Relaxed structures from a DFT study of an adatom of S on the S face on free-standing monolayer WSSe (Janus 2H)

They can include metastable forms and reference structures, such as a clean host or a free molecule. Learned potentials proposed many of the starting structures, and made any amorphous part.

A slab (S37Se36W36, charge +2), relaxed in r2SCAN+rVV10:
109
Lattice="19.4011 0 0 -9.7005 16.8018 0 0 0 19" pbc="T T F"
Se 6.462 13.057 6.937
Se 9.707 13.057 6.937
Se -8.066 15.863 6.943
Se 4.833 15.863 6.943
Se -0.002 1.879 6.952
Se 3.236 1.874 6.956
Se 6.472 1.867 6.96
Se 9.696 1.867 6.96
Se 12.933 1.874 6.957
Se 16.171 1.879 6.952
Se -1.616 4.675 6.964
Se 1.622 4.67 6.96
Se 4.849 4.668 6.959
Se 8.084 4.673 6.957
Se 11.32 4.668 6.96
Se 14.547 4.67 6.961
Se -3.23 7.467 6.963
Se -0.003 7.467 6.963
Se 3.233 7.472 6.959
Se 6.47 7.465 6.957
Se 9.698 7.465 6.957
Se 12.935 7.472 6.959
Se -4.852 10.265 6.96
Se -1.616 10.272 6.962
Se 1.62 10.265 6.96
Se 4.846 10.262 6.957
Se 8.084 10.269 6.956
Se 11.322 10.262 6.957
Se -6.465 13.069 6.961
Se -3.228 13.066 6.961
Se -0.005 13.066 6.961
Se 3.232 13.069 6.961
Se -4.849 15.867 6.961
Se -1.616 15.873 6.959
Se 1.616 15.867 6.961
Se 8.084 15.875 6.986
W 0.05 0.009 8.647
W 16.119 0.01 8.647
W 8.084 13.965 8.635
W 3.232 0.012 8.656
W 12.936 0.012 8.656
W -1.616 2.81 8.662
W 1.61 2.799 8.657
W 4.858 2.797 8.658
W 8.084 2.814 8.659
W 11.31 2.797 8.658
W 14.559 2.799 8.657
W 0.009 5.597 8.662
W 3.235 5.612 8.66
W 6.463 5.598 8.658
W 9.706 5.598 8.658
W 12.933 5.612 8.66
W 16.159 5.597 8.662
W -4.844 8.397 8.661
W -1.616 8.412 8.663
W 1.611 8.397 8.661
W 4.857 8.396 8.658
W 8.084 8.407 8.656
W 11.311 8.396 8.658
W -6.468 11.207 8.658
W -3.241 11.196 8.661
W 0.009 11.196 8.661
W 3.235 11.207 8.658
W 6.458 11.203 8.652
W 9.71 11.203 8.652
W -4.84 13.996 8.66
W -1.616 14.014 8.661
W 1.607 13.996 8.66
W 4.868 14.001 8.652
W 11.3 14.001 8.652
W -3.239 16.799 8.66
W 0.006 16.799 8.66
S 8.084 15.887 10.133
S 0 1.865 10.193
S 3.235 1.874 10.19
S 6.472 1.867 10.19
S 9.696 1.867 10.19
S 12.934 1.874 10.19
S 16.169 1.865 10.193
S -1.616 4.674 10.194
S 1.625 4.664 10.192
S 4.848 4.667 10.189
S 8.084 4.675 10.192
S 11.321 4.667 10.189
S 14.544 4.664 10.192
S -3.23 7.466 10.194
S -0.003 7.466 10.194
S 3.235 7.474 10.192
S 6.473 7.467 10.189
S 9.696 7.467 10.19
S 12.933 7.474 10.192
S -4.856 10.266 10.192
S -1.616 10.274 10.194
S 1.624 10.266 10.192
S 4.849 10.265 10.188
S 8.084 10.274 10.182
S 11.319 10.265 10.188
S -6.474 13.075 10.185
S -3.229 13.065 10.191
S -0.003 13.065 10.191
S 3.242 13.075 10.185
S 6.478 13.066 10.188
S 9.691 13.066 10.188
S -8.076 15.863 10.19
S -4.855 15.868 10.187
S -1.616 15.876 10.193
S 1.623 15.868 10.187
S 4.843 15.863 10.191
S 8.084 15.89 12.063

A slab (S37Se36W36, charge +1, net moment 1 μB), relaxed in r2SCAN+rVV10:
109
Lattice="19.4011 0 0 -9.7005 16.8018 0 0 0 19" pbc="T T F"
Se -0.002 1.877 6.947
Se 3.234 1.882 6.945
Se -6.46 13.06 6.945
Se 9.692 13.057 6.939
Se -4.835 15.861 6.943
Se 8.069 15.865 6.938
Se 6.47 1.869 6.953
Se 9.703 1.867 6.956
Se 12.932 1.868 6.956
Se 16.167 1.87 6.955
Se -1.62 4.671 6.957
Se 1.616 4.672 6.96
Se 4.852 4.67 6.958
Se 8.084 4.669 6.957
Se 11.319 4.669 6.955
Se 14.551 4.668 6.957
Se -3.232 7.469 6.958
Se 0 7.467 6.96
Se 3.232 7.469 6.959
Se 6.467 7.468 6.957
Se 9.701 7.466 6.956
Se 12.934 7.467 6.957
Se -4.848 10.263 6.957
Se -1.617 10.267 6.96
Se 1.617 10.268 6.959
Se 4.849 10.266 6.957
Se 8.081 10.263 6.955
Se 11.319 10.266 6.956
Se -3.231 13.066 6.959
Se 0.001 13.066 6.958
Se 3.231 13.067 6.956
Se 6.465 13.067 6.959
Se -8.083 15.87 6.984
Se -1.613 15.868 6.957
Se 1.617 15.869 6.956
Se 4.845 15.868 6.955
W 3.275 0.02 8.643
W 19.359 0.01 8.642
W 8.095 14.007 8.649
W 11.309 13.962 8.641
W 6.466 0.003 8.652
W 9.702 -0.001 8.656
W 12.934 0.001 8.655
W 16.168 -0.001 8.651
W -1.613 2.803 8.653
W 1.616 2.8 8.656
W 4.851 2.799 8.653
W 8.086 2.801 8.654
W 11.317 2.804 8.655
W 14.549 2.799 8.654
W -3.236 5.604 8.657
W -0.003 5.598 8.658
W 3.236 5.602 8.657
W 6.467 5.603 8.656
W 9.702 5.599 8.655
W 12.935 5.6 8.656
W -4.85 8.398 8.657
W -1.616 8.401 8.659
W 1.616 8.403 8.658
W 4.851 8.399 8.657
W 8.086 8.399 8.655
W 11.316 8.401 8.655
W -6.461 11.203 8.653
W -3.236 11.201 8.658
W 0 11.199 8.658
W 3.236 11.201 8.657
W 6.466 11.199 8.655
W 9.697 11.202 8.651
W -4.854 14.002 8.654
W -1.613 14.001 8.657
W 1.616 14.004 8.656
W 4.846 14 8.655
S -8.069 15.883 10.126
S -0.002 1.863 10.186
S 3.235 1.87 10.188
S 6.47 1.869 10.186
S 9.702 1.866 10.186
S 12.932 1.868 10.186
S 16.168 1.868 10.183
S -1.621 4.667 10.188
S 1.618 4.667 10.188
S 4.853 4.665 10.186
S 8.083 4.668 10.186
S 11.319 4.669 10.188
S 14.55 4.665 10.187
S -3.233 7.469 10.19
S 0.001 7.465 10.189
S 3.232 7.468 10.189
S 6.469 7.469 10.188
S 9.702 7.465 10.187
S 12.932 7.467 10.187
S -4.851 10.264 10.188
S -1.619 10.268 10.189
S 1.619 10.27 10.189
S 4.851 10.266 10.188
S 8.082 10.267 10.185
S 11.318 10.27 10.182
S -6.472 13.068 10.186
S -3.235 13.071 10.186
S 0.001 13.067 10.189
S 3.232 13.069 10.188
S 6.474 13.073 10.18
S 9.701 13.064 10.187
S -4.845 15.867 10.188
S -1.618 15.871 10.185
S 1.618 15.871 10.188
S 4.85 15.868 10.184
S 8.078 15.869 10.187
S -8.066 15.888 12.062

A slab (S37Se36W36), relaxed in r2SCAN+rVV10:
109
Lattice="19.4011 0 0 -9.7005 16.8018 0 0 0 19" pbc="T T F"
Se -0.001 1.879 6.94
Se 3.237 1.881 6.939
Se -6.456 13.059 6.938
Se 9.688 13.057 6.938
Se -4.837 15.863 6.938
Se 8.072 15.862 6.94
Se 6.468 1.866 6.955
Se 9.703 1.867 6.956
Se 12.936 1.867 6.956
Se 16.169 1.867 6.955
Se -1.617 4.671 6.955
Se 1.618 4.669 6.957
Se 4.853 4.67 6.955
Se 8.086 4.667 6.956
Se 11.319 4.667 6.956
Se 14.552 4.668 6.956
Se -3.232 7.469 6.958
Se 0.001 7.468 6.958
Se 3.233 7.467 6.958
Se 6.466 7.466 6.957
Se 9.701 7.466 6.956
Se 12.935 7.467 6.956
Se -4.848 10.265 6.955
Se -1.615 10.268 6.958
Se 1.616 10.267 6.96
Se 4.848 10.266 6.958
Se 8.079 10.263 6.954
Se 11.317 10.267 6.954
Se -3.231 13.068 6.957
Se 0.001 13.068 6.958
Se 3.232 13.067 6.958
Se 6.464 13.065 6.956
Se -8.084 15.866 6.971
Se -1.612 15.868 6.955
Se 1.618 15.868 6.958
Se 4.847 15.867 6.955
W 3.263 0.017 8.634
W 19.372 0.015 8.635
W 1.618 2.793 8.648
W 4.847 2.802 8.65
W -6.464 11.204 8.649
W 9.695 11.202 8.649
W -4.856 14.004 8.647
W 8.088 14.003 8.648
W 11.317 13.965 8.634
W -3.234 16.796 8.649
W 6.468 16.797 8.65
W 9.702 0.001 8.655
W 12.935 0.001 8.655
W -1.611 2.803 8.65
W 8.085 2.8 8.653
W 11.319 2.8 8.654
W 14.552 2.801 8.654
W -3.233 5.601 8.655
W 0 5.601 8.655
W 3.236 5.6 8.655
W 6.469 5.599 8.655
W 9.702 5.6 8.654
W 12.935 5.601 8.654
W -4.85 8.401 8.655
W -1.616 8.402 8.657
W 1.617 8.4 8.657
W 4.85 8.4 8.656
W 8.084 8.399 8.655
W 11.317 8.401 8.653
W -3.234 11.2 8.655
W 0 11.202 8.657
W 3.233 11.201 8.657
W 6.466 11.198 8.654
W -1.615 14.003 8.655
W 1.617 14.001 8.657
W 4.849 14.002 8.655
S -8.082 15.866 10.126
S 0 1.862 10.18
S 3.235 1.862 10.18
S 6.465 1.865 10.179
S 9.701 1.867 10.184
S 12.936 1.868 10.184
S 16.172 1.865 10.179
S -1.616 4.666 10.184
S 1.618 4.661 10.18
S 4.852 4.665 10.184
S 8.085 4.665 10.184
S 11.319 4.667 10.184
S 14.552 4.667 10.184
S -3.234 7.468 10.185
S 0 7.466 10.187
S 3.234 7.465 10.186
S 6.468 7.466 10.185
S 9.702 7.467 10.184
S 12.934 7.468 10.184
S -4.852 10.269 10.183
S -1.618 10.269 10.187
S 1.617 10.267 10.187
S 4.85 10.267 10.187
S 8.084 10.266 10.184
S 11.316 10.271 10.179
S -6.471 13.068 10.18
S -3.239 13.072 10.18
S -0.001 13.069 10.187
S 3.234 13.068 10.187
S 6.471 13.069 10.18
S 9.703 13.068 10.18
S -4.854 15.87 10.179
S -1.617 15.87 10.183
S 1.618 15.869 10.185
S 4.852 15.868 10.183
S 8.086 15.869 10.18
S -8.083 15.868 12.062

A slab (S37Se36W36, charge +1, net moment 1 μB), relaxed in HSE06:
109
Lattice="19.3317 0 0 -9.6658 16.7417 0 0 0 19" pbc="T T F"
Se -0.002 1.867 6.949
Se 3.222 1.875 6.945
Se 6.447 1.862 6.949
Se -6.439 13.015 6.949
Se 9.658 13.01 6.938
Se -4.82 15.804 6.944
Se 8.042 15.81 6.939
Se 9.668 1.86 6.951
Se 12.886 1.862 6.951
Se 16.109 1.862 6.953
Se -1.614 4.654 6.954
Se 1.61 4.654 6.957
Se 4.834 4.653 6.954
Se 8.056 4.652 6.952
Se 11.279 4.651 6.95
Se 14.498 4.651 6.953
Se -3.221 7.441 6.954
Se -0.001 7.44 6.956
Se 3.22 7.442 6.954
Se 6.444 7.441 6.951
Se 9.667 7.439 6.951
Se 12.888 7.44 6.953
Se -4.831 10.227 6.954
Se -1.612 10.231 6.956
Se 1.611 10.231 6.954
Se 4.831 10.229 6.952
Se 8.052 10.227 6.952
Se 11.279 10.23 6.954
Se -3.22 13.019 6.956
Se 0.001 13.019 6.954
Se 3.219 13.021 6.952
Se 6.443 13.021 6.956
Se -8.053 15.812 6.988
Se -1.608 15.811 6.954
Se 1.612 15.811 6.951
Se 4.828 15.811 6.952
W 3.262 0.023 8.642
W 6.443 0.004 8.645
W 9.668 -0.001 8.647
W 12.887 0.002 8.646
W 19.291 0.008 8.641
W -1.608 2.795 8.648
W 4.836 2.788 8.645
W 8.056 2.791 8.645
W 11.276 2.793 8.646
W 14.497 2.789 8.647
W -3.224 5.582 8.649
W 3.223 5.583 8.649
W 6.445 5.583 8.647
W 9.668 5.579 8.646
W 12.888 5.58 8.647
W -4.832 8.368 8.649
W 1.61 8.372 8.649
W 4.834 8.369 8.647
W 8.056 8.369 8.646
W 11.275 8.37 8.647
W -6.438 11.161 8.648
W 0.001 11.159 8.649
W 3.223 11.162 8.647
W 6.441 11.157 8.646
W 9.663 11.162 8.645
W 11.264 13.911 8.641
W -4.833 13.952 8.65
W -1.608 13.95 8.649
W 1.61 13.953 8.647
W 4.828 13.951 8.646
W 8.066 13.958 8.643
W 6.443 16.739 8.645
W 1.612 2.79 8.65
W -0.003 5.578 8.65
W -1.611 8.371 8.65
W -3.226 11.16 8.65
S -8.03 15.826 10.125
S -0.003 1.859 10.177
S 3.225 1.868 10.18
S 6.449 1.863 10.175
S 9.667 1.86 10.173
S 12.885 1.862 10.174
S 16.109 1.861 10.172
S 4.836 4.649 10.173
S 14.497 4.649 10.175
S -1.616 4.652 10.178
S 1.613 4.652 10.177
S 8.055 4.651 10.173
S 11.278 4.651 10.175
S -3.221 7.441 10.178
S 0 7.439 10.177
S 3.221 7.442 10.177
S 6.446 7.441 10.175
S 9.666 7.438 10.174
S 12.886 7.44 10.175
S -4.833 10.226 10.178
S -1.613 10.232 10.177
S 1.613 10.232 10.177
S 4.833 10.229 10.175
S 8.052 10.229 10.173
S 11.277 10.23 10.172
S -6.447 13.018 10.177
S -3.22 13.022 10.177
S 0.001 13.02 10.176
S 3.22 13.022 10.175
S 6.449 13.024 10.168
S 9.662 13.013 10.179
S -4.824 15.81 10.18
S -1.611 15.815 10.173
S 1.612 15.813 10.175
S 4.83 15.81 10.172
S 8.046 15.811 10.179
S -8.019 15.839 12.062

A slab (S37Se36W36), relaxed in HSE06:
109
Lattice="19.3317 0 0 -9.6658 16.7417 0 0 0 19" pbc="T T F"
Se -0.002 1.872 6.94
Se 3.224 1.872 6.94
Se -6.434 13.014 6.94
Se 9.656 13.013 6.94
Se -4.821 15.807 6.94
Se 8.044 15.807 6.94
Se 6.443 1.859 6.953
Se 9.665 1.86 6.952
Se 12.887 1.86 6.952
Se 16.11 1.86 6.952
Se -1.612 4.654 6.951
Se 1.611 4.652 6.954
Se 4.834 4.654 6.952
Se 8.055 4.65 6.953
Se 11.276 4.65 6.952
Se 14.498 4.65 6.952
Se -3.221 7.441 6.953
Se 0 7.442 6.954
Se 3.222 7.442 6.954
Se 6.443 7.441 6.954
Se 9.666 7.44 6.953
Se 12.888 7.44 6.952
Se -4.83 10.228 6.952
Se -1.61 10.23 6.954
Se 1.611 10.231 6.955
Se 4.832 10.231 6.954
Se 8.052 10.228 6.952
Se 11.277 10.232 6.953
Se -3.22 13.019 6.955
Se 0.001 13.02 6.954
Se 3.221 13.02 6.954
Se 6.442 13.02 6.954
Se -8.054 15.811 6.973
Se -1.607 15.81 6.952
Se 1.611 15.81 6.954
Se 4.829 15.81 6.952
W 3.251 0.016 8.634
W 9.666 0 8.647
W 12.887 0 8.646
W 19.304 0.016 8.633
W -1.608 2.793 8.643
W 1.61 2.786 8.643
W 4.829 2.793 8.644
W 8.055 2.79 8.646
W 11.276 2.79 8.646
W 14.498 2.79 8.645
W -3.223 5.58 8.646
W -0.002 5.581 8.647
W 3.223 5.581 8.647
W 6.444 5.58 8.647
W 9.666 5.58 8.646
W 12.888 5.58 8.646
W -4.833 8.37 8.647
W -1.611 8.371 8.648
W 1.611 8.37 8.648
W 4.832 8.371 8.648
W 8.055 8.37 8.647
W 11.277 8.371 8.646
W -6.439 11.163 8.644
W -3.221 11.159 8.647
W 0 11.161 8.648
W 3.222 11.161 8.648
W 6.444 11.159 8.647
W 9.661 11.163 8.644
W 11.277 13.918 8.634
W -4.836 13.953 8.643
W -1.609 13.951 8.647
W 1.611 13.951 8.648
W 4.831 13.952 8.647
W 8.059 13.954 8.643
W -3.221 16.736 8.644
W 6.443 16.737 8.643
S -8.054 15.811 10.122
S -0.002 1.859 10.171
S 3.223 1.859 10.171
S 6.442 1.859 10.17
S 9.665 1.86 10.173
S 12.888 1.861 10.172
S 16.111 1.859 10.168
S 1.61 4.647 10.17
S 8.055 4.649 10.173
S 14.498 4.649 10.172
S -1.612 4.65 10.172
S 4.833 4.651 10.173
S 11.277 4.65 10.172
S -3.222 7.44 10.173
S 0 7.44 10.175
S 3.222 7.44 10.175
S 6.444 7.44 10.174
S 9.667 7.44 10.173
S 12.887 7.44 10.173
S -4.833 10.23 10.173
S -1.611 10.23 10.175
S 1.611 10.231 10.175
S 4.833 10.231 10.175
S 8.055 10.23 10.173
S 11.277 10.233 10.169
S -6.445 13.02 10.172
S -3.225 13.022 10.17
S 0 13.021 10.175
S 3.222 13.021 10.175
S 6.447 13.023 10.17
S 9.667 13.02 10.171
S -4.832 15.812 10.172
S -1.61 15.811 10.173
S 1.611 15.812 10.173
S 4.832 15.812 10.172
S 8.055 15.813 10.171
S -8.053 15.81 12.06

A slab (S37Se36W36, charge +2), relaxed in HSE06:
109
Lattice="19.3317 0 0 -9.6658 16.7417 0 0 0 19" pbc="T T F"
Se 3.221 1.878 6.946
Se 9.655 13.008 6.939
Se -4.821 15.802 6.95
Se 8.04 15.812 6.94
Se -0.003 1.865 6.951
Se 6.45 1.862 6.952
Se 9.669 1.858 6.957
Se 12.886 1.863 6.956
Se 16.11 1.863 6.958
Se 14.498 4.649 6.958
Se -1.615 4.655 6.959
Se 1.611 4.654 6.961
Se 4.834 4.652 6.959
Se 8.056 4.654 6.956
Se 11.282 4.651 6.954
Se -3.218 7.442 6.958
Se -0.002 7.439 6.961
Se 3.219 7.444 6.958
Se 6.446 7.441 6.955
Se 9.666 7.436 6.955
Se 12.889 7.441 6.958
Se -4.832 10.225 6.959
Se -1.613 10.232 6.962
Se 1.613 10.231 6.958
Se 4.83 10.227 6.955
Se 8.051 10.228 6.957
Se 11.281 10.228 6.956
Se -6.439 13.017 6.954
Se -3.217 13.018 6.961
Se 0 13.018 6.96
Se 3.218 13.022 6.956
Se 6.444 13.021 6.961
Se -8.051 15.812 6.991
Se -1.609 15.813 6.959
Se 1.614 15.811 6.956
Se 4.827 15.81 6.956
W 3.264 0.031 8.645
W 19.292 0.006 8.643
W 4.838 2.782 8.649
W 8.057 2.793 8.65
W 9.668 11.16 8.648
W 11.256 13.909 8.644
W 8.07 13.962 8.647
W 6.442 16.739 8.649
W 6.44 0.005 8.65
W 12.888 0.004 8.652
W -1.604 2.796 8.652
W 1.608 2.787 8.654
W 11.275 2.794 8.652
W 14.498 2.787 8.652
W -0.001 5.575 8.656
W 3.224 5.587 8.654
W 6.442 5.583 8.652
W 9.672 5.575 8.651
W 12.889 5.582 8.653
W 16.105 5.584 8.654
W -4.829 8.365 8.655
W -1.609 8.373 8.656
W 1.607 8.372 8.655
W 4.836 8.366 8.652
W 8.057 8.371 8.651
W 11.272 8.37 8.651
W -6.438 11.164 8.652
W -3.229 11.161 8.657
W 0.003 11.156 8.656
W 3.225 11.164 8.653
W 6.436 11.156 8.651
W -4.83 13.947 8.657
W 4.829 13.949 8.652
W -1.607 13.953 8.655
W 1.608 13.954 8.654
W 0.004 16.737 8.653
S -8.021 15.821 10.133
S -0.004 1.853 10.183
S 3.222 1.871 10.187
S 6.452 1.863 10.182
S 9.666 1.857 10.179
S 12.884 1.864 10.182
S 16.113 1.861 10.178
S 4.835 4.644 10.178
S 14.497 4.646 10.182
S -1.617 4.654 10.184
S 1.616 4.65 10.183
S 8.054 4.654 10.179
S 11.282 4.651 10.184
S -3.218 7.441 10.186
S -0.001 7.436 10.184
S 3.22 7.445 10.184
S 6.449 7.441 10.182
S 9.665 7.435 10.18
S 12.885 7.442 10.181
S -4.836 10.224 10.184
S -1.614 10.234 10.185
S 1.618 10.232 10.185
S 4.831 10.226 10.183
S 8.052 10.232 10.177
S 11.28 10.23 10.179
S -6.45 13.022 10.183
S -3.216 13.022 10.187
S 0 13.017 10.184
S 3.219 13.024 10.183
S 6.454 13.025 10.173
S 9.66 13.011 10.186
S -4.827 15.807 10.187
S -1.614 15.818 10.18
S 1.616 15.813 10.184
S 4.83 15.808 10.179
S 8.047 15.815 10.185
S -7.995 15.825 12.061

A slab (S37Se36W36, charge -1, net moment 1 μB), relaxed in r2SCAN+rVV10:
109
Lattice="19.4011 0 0 -9.7005 16.8018 0 0 0 19" pbc="T T F"
Se 0.004 1.863 6.922
Se 3.232 1.862 6.923
Se 6.467 1.866 6.93
Se 9.7 1.867 6.931
Se 12.936 1.867 6.93
Se 16.169 1.866 6.93
Se -1.613 4.665 6.932
Se 1.617 4.661 6.932
Se 4.848 4.665 6.932
Se 8.085 4.665 6.931
Se 11.318 4.666 6.931
Se 14.551 4.665 6.931
Se -3.232 7.467 6.933
Se 0.001 7.467 6.934
Se 3.234 7.467 6.934
Se 6.467 7.467 6.933
Se 9.702 7.467 6.93
Se 12.934 7.467 6.931
Se -4.85 10.27 6.932
Se -1.616 10.267 6.933
Se 1.617 10.267 6.934
Se 4.851 10.267 6.934
Se 8.084 10.27 6.932
Se 11.318 10.268 6.93
Se -6.468 13.072 6.922
Se -3.238 13.07 6.932
Se 0.001 13.067 6.933
Se 3.234 13.067 6.933
Se 6.472 13.07 6.932
Se 9.703 13.071 6.922
Se -8.084 15.867 6.856
Se -4.854 15.867 6.923
Se -1.619 15.866 6.932
Se 1.617 15.867 6.933
Se 4.853 15.866 6.932
Se 8.089 15.867 6.922
W 6.47 0.004 8.629
W 16.166 0.004 8.629
W 1.617 2.792 8.625
W 4.856 2.799 8.629
W 8.084 2.799 8.629
W 11.318 2.8 8.628
W 14.552 2.799 8.628
W 17.78 2.798 8.629
W -3.232 5.599 8.629
W 0.003 5.598 8.631
W 3.232 5.598 8.631
W 6.466 5.599 8.629
W 9.702 5.6 8.628
W 12.934 5.6 8.628
W -4.849 8.401 8.629
W -1.616 8.4 8.631
W 1.617 8.401 8.632
W 4.851 8.4 8.631
W 8.084 8.401 8.629
W 11.318 8.401 8.628
W -3.233 11.203 8.63
W 0.001 11.2 8.632
W 3.233 11.2 8.632
W 6.468 11.203 8.63
W 9.704 11.197 8.629
W 12.931 11.197 8.629
W -8.083 14.048 8.616
W -4.856 14.004 8.625
W -1.619 14 8.63
W 1.617 14 8.631
W 4.854 14 8.63
W 8.091 14.004 8.625
W -9.659 16.777 8.616
W -6.509 16.776 8.616
W 0 16.8 8.629
W 3.235 16.8 8.629
S 0.002 1.852 10.151
S 3.233 1.851 10.151
S 6.468 1.866 10.159
S 9.701 1.866 10.158
S 12.935 1.866 10.158
S 16.168 1.866 10.159
S -1.615 4.663 10.16
S 1.617 4.657 10.159
S 4.849 4.664 10.16
S 8.084 4.666 10.158
S 11.318 4.666 10.158
S 14.552 4.666 10.158
S -3.233 7.467 10.16
S 0.001 7.465 10.161
S 3.234 7.466 10.161
S 6.468 7.467 10.16
S 9.702 7.467 10.158
S 12.934 7.467 10.158
S -4.851 10.27 10.16
S -1.617 10.268 10.161
S 1.617 10.267 10.162
S 4.852 10.268 10.161
S 8.086 10.269 10.16
S 11.318 10.267 10.159
S -6.478 13.075 10.151
S -3.241 13.072 10.159
S 0 13.067 10.161
S 3.235 13.067 10.161
S 6.476 13.072 10.159
S 9.713 13.075 10.151
S -8.084 15.867 10.181
S -4.863 15.874 10.151
S -1.619 15.867 10.16
S 1.617 15.867 10.159
S 4.854 15.867 10.16
S 8.097 15.874 10.151
S -8.086 15.867 12.144

A slab (S37Se36W36, charge -1, net moment 1 μB), relaxed in r2SCAN+rVV10:
109
Lattice="19.4011 0 0 -9.7005 16.8018 0 0 0 19" pbc="T T F"
Se -0.001 1.881 6.941
Se 3.235 1.88 6.941
Se -6.456 13.06 6.94
Se 9.69 13.06 6.939
Se -4.837 15.863 6.94
Se 8.071 15.863 6.94
Se 6.467 1.866 6.954
Se 9.701 1.865 6.955
Se 12.934 1.866 6.955
Se 16.168 1.866 6.955
Se -1.618 4.672 6.956
Se 1.617 4.671 6.957
Se 4.852 4.672 6.956
Se 8.084 4.667 6.954
Se 11.318 4.666 6.955
Se 14.551 4.667 6.955
Se -3.232 7.468 6.957
Se 0.001 7.469 6.959
Se 3.234 7.469 6.959
Se 6.466 7.468 6.956
Se 9.702 7.468 6.954
Se 12.935 7.468 6.954
Se -4.845 10.265 6.955
Se -1.614 10.267 6.958
Se 1.617 10.268 6.961
Se 4.849 10.267 6.957
Se 8.081 10.265 6.954
Se 11.318 10.268 6.953
Se -3.23 13.066 6.958
Se 0.002 13.066 6.958
Se 3.232 13.067 6.958
Se 6.464 13.066 6.957
Se -8.084 15.869 6.98
Se -1.612 15.867 6.956
Se 1.617 15.866 6.956
Se 4.847 15.867 6.956
W 3.269 0.019 8.637
W 19.365 0.019 8.637
W -1.613 2.802 8.649
W 1.617 2.797 8.646
W 4.847 2.802 8.648
W 8.084 2.8 8.65
W 11.317 2.799 8.649
W 9.7 5.601 8.65
W 11.318 8.401 8.648
W -6.463 11.204 8.648
W 9.698 11.204 8.647
W -4.854 14.004 8.647
W 8.088 14.004 8.647
W 11.317 13.961 8.635
W -3.234 16.796 8.647
W 6.468 16.797 8.647
W 9.703 -0.001 8.652
W 12.932 -0.001 8.652
W 14.551 2.8 8.65
W 0.001 5.602 8.653
W 3.234 5.602 8.653
W 6.47 5.601 8.65
W 12.935 5.601 8.651
W 16.165 5.601 8.651
W -4.85 8.399 8.652
W -1.616 8.402 8.655
W 1.617 8.4 8.655
W 4.851 8.402 8.654
W 8.085 8.399 8.651
W -3.231 11.2 8.652
W -0.001 11.201 8.656
W 3.235 11.201 8.656
W 6.466 11.2 8.651
W -1.614 14.001 8.654
W 1.617 14.002 8.654
W 4.848 14.001 8.653
S -8.084 15.867 10.117
S 0 1.867 10.177
S 3.234 1.867 10.176
S 6.466 1.864 10.174
S 9.701 1.867 10.177
S 12.934 1.867 10.177
S 16.169 1.864 10.174
S -1.618 4.668 10.178
S 1.617 4.662 10.177
S 4.852 4.668 10.177
S 8.084 4.666 10.177
S 11.317 4.666 10.176
S 14.551 4.666 10.178
S -3.234 7.466 10.18
S 0.001 7.467 10.182
S 3.234 7.468 10.182
S 6.469 7.466 10.179
S 9.703 7.468 10.177
S 12.932 7.468 10.178
S -4.849 10.268 10.178
S -1.618 10.268 10.183
S 1.617 10.267 10.182
S 4.853 10.268 10.182
S 8.084 10.268 10.176
S 11.318 10.27 10.174
S -6.468 13.068 10.176
S -3.237 13.069 10.176
S 0.001 13.069 10.183
S 3.234 13.069 10.182
S 6.471 13.069 10.175
S 9.702 13.067 10.176
S -4.849 15.869 10.177
S -1.616 15.869 10.178
S 1.617 15.868 10.181
S 4.851 15.869 10.178
S 8.083 15.869 10.178
S -8.087 15.863 12.061

A slab (S37Se36W36, charge -2), relaxed in r2SCAN+rVV10:
109
Lattice="19.4011 0 0 -9.7005 16.8018 0 0 0 19" pbc="T T F"
Se -8.083 15.866 6.75
Se 0.001 1.84 6.924
Se 3.235 1.841 6.924
Se 6.471 1.867 6.916
Se 9.701 1.865 6.916
Se 12.935 1.865 6.916
Se 16.166 1.867 6.916
Se 1.618 4.645 6.922
Se -1.609 4.66 6.917
Se 4.844 4.661 6.916
Se 8.084 4.666 6.916
Se 11.318 4.666 6.916
Se 14.552 4.666 6.916
Se -3.231 7.467 6.92
Se 0.002 7.462 6.923
Se 3.233 7.462 6.923
Se 6.466 7.467 6.92
Se 9.701 7.467 6.916
Se 12.935 7.467 6.916
Se -4.851 10.275 6.917
Se -1.619 10.269 6.922
Se 1.617 10.266 6.922
Se 4.853 10.269 6.922
Se 8.085 10.275 6.916
Se 11.318 10.265 6.916
Se -6.487 13.081 6.924
Se -3.25 13.077 6.922
Se -0.003 13.067 6.922
Se 3.238 13.067 6.922
Se 6.485 13.077 6.922
Se 9.722 13.081 6.924
Se -4.871 15.881 6.924
Se -1.623 15.863 6.915
Se 1.618 15.865 6.919
Se 4.858 15.863 6.915
Se 8.107 15.88 6.925
W 6.484 0.016 8.618
W 16.153 0.015 8.618
W 1.618 2.783 8.617
W 4.874 2.803 8.618
W 8.086 2.8 8.614
W 11.318 2.798 8.612
W 14.55 2.799 8.614
W 17.763 2.802 8.619
W -3.227 5.598 8.614
W 0.005 5.592 8.619
W 3.23 5.592 8.618
W 6.462 5.598 8.614
W 9.701 5.6 8.612
W 12.936 5.6 8.613
W -4.848 8.404 8.614
W -1.616 8.4 8.617
W 1.617 8.399 8.619
W 4.851 8.4 8.617
W 8.083 8.404 8.614
W 11.318 8.399 8.614
W -3.236 11.207 8.618
W 0.001 11.2 8.619
W 3.234 11.2 8.619
W 6.471 11.207 8.618
W 9.708 11.181 8.618
W 12.927 11.181 8.618
W -4.862 14.008 8.617
W -1.624 14 8.618
W 1.617 13.999 8.617
W 4.859 14 8.618
W 8.097 14.008 8.617
W -8.083 14.139 8.613
W -9.577 16.73 8.614
W -6.589 16.73 8.613
W -0.002 16.796 8.614
W 3.237 16.796 8.614
S -0.004 1.835 10.133
S 3.24 1.835 10.132
S 6.477 1.87 10.149
S 9.703 1.864 10.143
S 12.934 1.864 10.143
S 16.16 1.87 10.149
S 1.618 4.648 10.148
S 8.084 4.668 10.143
S 11.318 4.666 10.141
S 14.552 4.667 10.143
S -3.232 7.466 10.145
S 0.001 7.463 10.147
S 3.233 7.463 10.147
S 6.467 7.466 10.145
S 9.7 7.466 10.143
S 12.936 7.466 10.143
S -4.85 10.269 10.15
S -1.618 10.269 10.147
S 1.617 10.266 10.148
S 4.853 10.269 10.147
S 8.085 10.269 10.15
S 11.318 10.258 10.148
S -6.493 13.078 10.133
S -3.247 13.075 10.148
S -0.002 13.067 10.147
S 3.237 13.067 10.146
S 6.482 13.075 10.148
S 9.728 13.077 10.133
S -4.872 15.888 10.131
S 1.618 15.866 10.145
S 8.108 15.887 10.132
S -1.614 4.664 10.15
S 4.849 4.664 10.151
S -1.617 15.866 10.151
S 4.853 15.866 10.151
S -8.083 15.867 10.266
S -8.082 15.867 12.25
